Relaxed crystal structures

Si2BP (P2221), relaxed in r2SCAN:
{"group": "P222_1", "cell": {"a": 4.963, "b": 5.054, "c": 4.951}, "sites": [["B", "2a", 0.2416, 0, 0], ["P", "2c", 0, 0.2188, 0.25], ["Si", "2b", 0.7439, 0.5, 0], ["Si", "2d", 0.5, 0.7937, 0.25]]}
